Relaxed point defects in Pr7Ni3 (P63mc)

Each is one defect in a periodic cell, named by the atoms that it adds and removes. Nearby atoms may have rearranged, and its site needn't be the most stable one. Unless it was free, the lattice is the bulk crystal's, which may come from another functional.

One interstitial H atom (HNi6Pr14), relaxed in r2SCAN with the lattice free:
21
Lattice="-0.031 -0.0222 -6.47 -4.9884 -8.6517 -0.0549 -10.018 0.0238 -0.0486" pbc="T T T"
Pr -10.015 -7.992 -6.337
Pr -8.102 -4.667 -6.298
Pr -12.007 -4.621 -6.334
Pr -4.996 -6.475 -5.166
Pr -8.133 -1.104 -5.148
Pr -1.886 -1.073 -5.088
Ni -12.206 -7.024 -4.877
Ni -10.08 -3.233 -4.805
Ni -7.839 -7.01 -4.74
Pr -10.057 -5.762 -3.333
Pr -6.968 -4.036 -3.073
Pr -3.102 -3.995 -3.062
Pr -5.055 -0.736 -3.062
Pr -13.078 -7.564 -1.989
H -10.734 -7.495 -1.973
Pr -6.869 -7.565 -1.933
Pr -10.035 -2.177 -1.907
Ni -5.02 -5.379 -1.515
Ni -7.23 -1.714 -1.534
Ni -2.851 -1.621 -1.504
Pr -5.014 -2.862 -0.059
